Relaxed crystal structures

Ba6Lu2Al4O15 (P2/c), relaxed in r2SCAN:
{"group": "P2/c", "cell": {"a": 7.789, "b": 5.87, "c": 18.282, "beta": 91.7}, "sites": [["Ba", "2e", 0, 0.23, 0.25], ["Ba", "2f", 0.5, 0.1833, 0.25], ["Ba", "4g", 0.0286, 0.2478, 0.5897], ["Ba", "4g", 0.4987, 0.2544, 0.5816], ["Lu", "4g", 0.2473, 0.2495, 0.4109], ["Al", "4g", 0.2222, 0.264, 0.769], ["Al", "4g", 0.2473, 0.2478, 0.0553], ["O", "2e", 0, 0.7121, 0.25], ["O", "4g", 0.0547, 0.261, 0.1056], ["O", "4g", 0.2346, -0.0013, 1.0001], ["O", "4g", 0.2359, 0.4864, 0.9946], ["O", "4g", 0.2446, 0.0383, 0.8334], ["O", "4g", 0.2702, 0.4797, 0.3151], ["O", "4g", 0.3123, 0.1809, 0.6881], ["O", "4g", 0.4626, 0.2521, 0.0909]]}

Ba2O(O2) (P4/nmm), relaxed in r2SCAN:
{"group": "P4/nmm", "origin": 2, "cell": {"a": 3.845, "c": 12.636}, "sites": [["Ba", "2c", 0.25, 0.25, 0.1075], ["Ba", "2c", 0.25, 0.25, 0.6381], ["O", "2c", 0.25, 0.25, 0.8878], ["O", "2c", 0.25, 0.25, 0.3096], ["O", "2c", 0.25, 0.25, 0.4261]]}

Al12O17 (P63mc), relaxed in r2SCAN:
{"group": "P6_3mc", "cell": {"a": 5.596, "c": 22.904}, "sites": [["Al", "6c", 0.8339, 0.1661, 0.1063], ["Al", "6c", 0.8318, 0.1682, 0.3959], ["Al", "2b", "1/3", "2/3", 0.0257], ["Al", "2b", "1/3", "2/3", 0.4764], ["Al", "2b", "1/3", "2/3", 0.1799], ["Al", "2b", "1/3", "2/3", 0.3273], ["Al", "2a", 0, 0, 0.0015], ["Al", "2b", "1/3", "2/3", 0.7253], ["O", "6c", 0.1581, 0.8419, 0.0531], ["O", "6c", 0.1566, 0.8434, 0.4552], ["O", "6c", 0.5056, 0.4944, 0.1486], ["O", "6c", 0.4991, 0.5009, 0.3608], ["O", "2b", "1/3", "2/3", 0.558], ["O", "2b", "1/3", "2/3", 0.9481], ["O", "2a", 0, 0, 0.1418], ["O", "2a", 0, 0, 0.3639], ["O", "2b", "1/3", "2/3", 0.2529]]}

Ba3O(O2)2 (I4mm), relaxed in r2SCAN:
{"group": "I4mm", "cell": {"a": 3.807, "c": 20.211}, "sites": [["Ba", "2a", 0, 0, 0], ["Ba", "2a", 0, 0, 0.3475], ["Ba", "2a", 0, 0, 0.6741], ["O", "2a", 0, 0, 0.1301], ["O", "2a", 0, 0, 0.2034], ["O", "2a", 0, 0, 0.4807], ["O", "2a", 0, 0, 0.8009], ["O", "2a", 0, 0, 0.8735]]}

Ba3O2(O2) (I4/mmm), relaxed in r2SCAN:
{"group": "I4/mmm", "cell": {"a": 3.851, "c": 18.596}, "sites": [["Ba", "2b", 0, 0, 0.5], ["Ba", "4e", 0, 0, 0.1771], ["O", "4e", 0, 0, 0.0394], ["O", "4e", 0, 0, 0.3255]]}
